Relaxed structures from a DFT study of these cases:
- BaCeO3 (Pnma)
- perovskite BaCeO3; stress-free
- ilmenite-type BaCeO3; stress-free
- 4H hexagonal BaCeO3; stress-free
- defect-pyrochlore BaCeO3; stress-free

They can include metastable forms, forms that only their symmetry keeps from distorting, and reference structures, such as a clean host or a free molecule. Many lattices were held, and may come from another functional. Learned potentials proposed many of the starting structures, and made any amorphous part.

A crystal, started in the perovskite structure (BaCeO3), loosely relaxed in PBEsol with the lattice free:
{"group": "C2/m", "cell": {"a": 8.777, "b": 8.711, "c": 6.17, "beta": 134.66}, "sites": [["Ba", "4i", 0.2386, 0.5, 0.4886], ["Ce", "4e", 0.25, 0.25, 0], ["O", "4g", 0, 0.3004, 0], ["O", "4h", 0, 0.3002, 0.5], ["O", "4i", 0.162, 0, 0.9122]]}

A crystal, started in the perovskite structure (BaCeO3), relaxed in PBEsol with the lattice free:
{"group": "Pnma", "cell": {"a": 6.196, "b": 8.733, "c": 6.199}, "sites": [["Ba", "4c", 0.0263, 0.25, 0.4915], ["Ce", "4a", 0, 0, 0], ["O", "4c", 0.0205, 0.75, 0.0828], ["O", "8d", 0.2193, 0.5452, 0.7204]]}

A crystal, started in the perovskite structure (BaCeO3), relaxed in r2SCAN+rVV10 with the lattice free:
{"group": "Pnma", "cell": {"a": 6.216, "b": 8.772, "c": 6.236}, "sites": [["Ba", "4c", 0.0229, 0.25, 0.493], ["Ce", "4a", 0, 0, 0], ["O", "4c", 0.0169, 0.75, 0.0797], ["O", "8d", 0.2207, 0.5431, 0.7217]]}

A crystal, started in the perovskite structure (BaCeO3), relaxed in LDA with the lattice free:
{"group": "Pnma", "cell": {"a": 6.143, "b": 8.66, "c": 6.156}, "sites": [["Ba", "4c", 0.0276, 0.25, 0.4913], ["Ce", "4a", 0, 0, 0], ["O", "4c", 0.0213, 0.75, 0.0849], ["O", "8d", 0.2185, 0.5465, 0.7197]]}

A crystal, started in the ilmenite structure (BaCeO3), loosely relaxed in PBEsol with the lattice free:
{"group": "R-3", "cell": {"a": 6.146, "c": 16.584}, "sites": [["Ba", "6c", 0, 0, 0.37], ["Ce", "6c", 0, 0, 0.1527], ["O", "18f", 0.0244, 0.6191, 0.4275]]}

A crystal, started in the ilmenite structure (BaCeO3), loosely relaxed in r2SCAN+rVV10 with the lattice free:
{"group": "R-3", "cell": {"a": 6.172, "c": 16.648}, "sites": [["Ba", "6c", 0, 0, 0.3702], ["Ce", "6c", 0, 0, 0.1524], ["O", "18f", 0.0235, 0.6169, 0.4271]]}

A crystal, started in the ilmenite structure (BaCeO3), loosely relaxed in LDA with the lattice free:
{"group": "R-3", "cell": {"a": 6.11, "c": 16.313}, "sites": [["Ba", "6c", 0, 0, 0.3702], ["Ce", "6c", 0, 0, 0.1517], ["O", "18f", 0.0261, 0.6196, 0.427]]}

A crystal, started in the hexagonal perovskite structure (BaCeO3), relaxed in PBEsol with the lattice free:
{"group": "P31c", "cell": {"a": 6.325, "c": 10.747}, "sites": [["Ba", "2a", 0, 0, 0.0909], ["Ba", "2b", "1/3", "2/3", 0.7247], ["Ce", "2b", "1/3", "2/3", 0.0876], ["Ce", "2b", "1/3", "2/3", 0.385], ["O", "6c", 0.0198, 0.4095, 0.5039], ["O", "6c", 0.1042, 0.7139, 0.2344]]}

A crystal, started in the hexagonal perovskite structure (BaCeO3), loosely relaxed in r2SCAN+rVV10 with the lattice free:
{"group": "P31c", "cell": {"a": 6.338, "c": 10.774}, "sites": [["Ba", "2a", 0, 0, 0.0846], ["Ba", "2b", "1/3", "2/3", 0.7433], ["Ce", "2b", "1/3", "2/3", 0.0904], ["Ce", "2b", "1/3", "2/3", 0.3867], ["O", "6c", 0.0101, 0.407, 0.4971], ["O", "6c", 0.1048, 0.7189, 0.2356]]}

A crystal, started in the hexagonal perovskite structure (BaCeO3), loosely relaxed in LDA with the lattice free:
{"group": "P31c", "cell": {"a": 6.278, "c": 10.642}, "sites": [["Ba", "2a", 0, 0, 0.0918], ["Ba", "2b", "1/3", "2/3", 0.7235], ["Ce", "2b", "1/3", "2/3", 0.0861], ["Ce", "2b", "1/3", "2/3", 0.3847], ["O", "6c", 0.0218, 0.409, 0.505], ["O", "6c", 0.1035, 0.7134, 0.2339]]}

A crystal, started in the pyrochlore structure (BaCeO3), relaxed in PBEsol with the lattice free:
{"group": "Fd-3m", "origin": 2, "cell": {"a": 11.312}, "sites": [["Ba", "16d", 0, 0, 0.5], ["Ce", "16c", 0, 0, 0], ["O", "48f", 0.0912, 0.375, 0.375]]}

A crystal, started in the pyrochlore structure (BaCeO3), loosely relaxed in r2SCAN+rVV10 with the lattice free:
{"group": "Fd-3m", "origin": 2, "cell": {"a": 11.373}, "sites": [["Ba", "16d", 0, 0, 0.5], ["Ce", "16c", 0, 0, 0], ["O", "48f", 0.0904, 0.375, 0.375]]}

A crystal, started in the pyrochlore structure (BaCeO3), loosely relaxed in LDA with the lattice free:
{"group": "Fd-3m", "origin": 2, "cell": {"a": 11.217}, "sites": [["Ba", "16d", 0, 0, 0.5], ["Ce", "16c", 0, 0, 0], ["O", "48f", 0.092, 0.375, 0.375]]}
